Relaxed structures from a DFT study of Ta on Ni's site in NiSi2 (Fm-3m)

They can include metastable forms and reference structures, such as a clean host or a free molecule. Learned potentials proposed many of the starting structures, and made any amorphous part.

A periodic cell (Ni31Si64Ta), relaxed in r2SCAN:
96
Lattice="0 0 10.772 10.772 0 0 0 10.772 0" pbc="T T T"
Ni 0 0 0
Ta 5.386 0 0
Ni 2.62 2.766 0
Ni 8.152 2.766 0
Ni 0 5.386 0
Ni 5.386 5.386 0
Ni 2.62 8.006 0
Ni 8.152 8.006 0
Si 1.342 1.354 1.354
Si 3.947 1.439 1.439
Si 6.825 1.439 1.439
Si 9.43 1.354 1.354
Si 4.032 4.044 1.354
Si 6.74 4.044 1.354
Si 1.321 4.065 1.361
Si 9.451 4.065 1.361
Si 1.321 6.707 1.361
Si 4.032 6.728 1.354
Si 6.74 6.728 1.354
Si 9.451 6.707 1.361
Si 3.947 9.333 1.439
Si 6.825 9.333 1.439
Si 1.342 9.418 1.354
Si 9.43 9.418 1.354
Ni 0 2.702 2.702
Ni 2.684 5.386 2.702
Ni 8.088 5.386 2.702
Ni 0 8.07 2.702
Ni 2.62 0 2.766
Ni 8.152 0 2.766
Ni 5.386 2.766 2.766
Ni 5.386 8.006 2.766
Si 4.032 1.354 4.044
Si 6.74 1.354 4.044
Si 1.345 4.041 4.041
Si 9.427 4.041 4.041
Si 1.345 6.731 4.041
Si 9.427 6.731 4.041
Si 4.032 9.418 4.044
Si 6.74 9.418 4.044
Si 1.321 1.361 4.065
Si 9.451 1.361 4.065
Si 4.025 4.065 4.065
Si 6.747 4.065 4.065
Si 4.025 6.707 4.065
Si 6.747 6.707 4.065
Si 1.321 9.411 4.065
Si 9.451 9.411 4.065
Ni 0 0 5.386
Ni 5.386 0 5.386
Ni 2.684 2.702 5.386
Ni 8.088 2.702 5.386
Ni 0 5.386 5.386
Ni 5.386 5.386 5.386
Ni 2.684 8.07 5.386
Ni 8.088 8.07 5.386
Si 1.321 1.361 6.707
Si 4.032 1.354 6.728
Si 6.74 1.354 6.728
Si 9.451 1.361 6.707
Si 1.345 4.041 6.731
Si 9.427 4.041 6.731
Si 4.025 4.065 6.707
Si 6.747 4.065 6.707
Si 1.345 6.731 6.731
Si 4.025 6.707 6.707
Si 6.747 6.707 6.707
Si 9.427 6.731 6.731
Si 1.321 9.411 6.707
Si 4.032 9.418 6.728
Si 6.74 9.418 6.728
Si 9.451 9.411 6.707
Ni 2.62 0 8.006
Ni 8.152 0 8.006
Ni 5.386 2.766 8.006
Ni 5.386 8.006 8.006
Ni 0 2.702 8.07
Ni 2.684 5.386 8.07
Ni 8.088 5.386 8.07
Ni 0 8.07 8.07
Si 3.947 1.439 9.333
Si 6.825 1.439 9.333
Si 3.947 9.333 9.333
Si 6.825 9.333 9.333
Si 1.342 1.354 9.418
Si 9.43 1.354 9.418
Si 4.032 4.044 9.418
Si 6.74 4.044 9.418
Si 1.321 4.065 9.411
Si 9.451 4.065 9.411
Si 1.321 6.707 9.411
Si 4.032 6.728 9.418
Si 6.74 6.728 9.418
Si 9.451 6.707 9.411
Si 1.342 9.418 9.418
Si 9.43 9.418 9.418
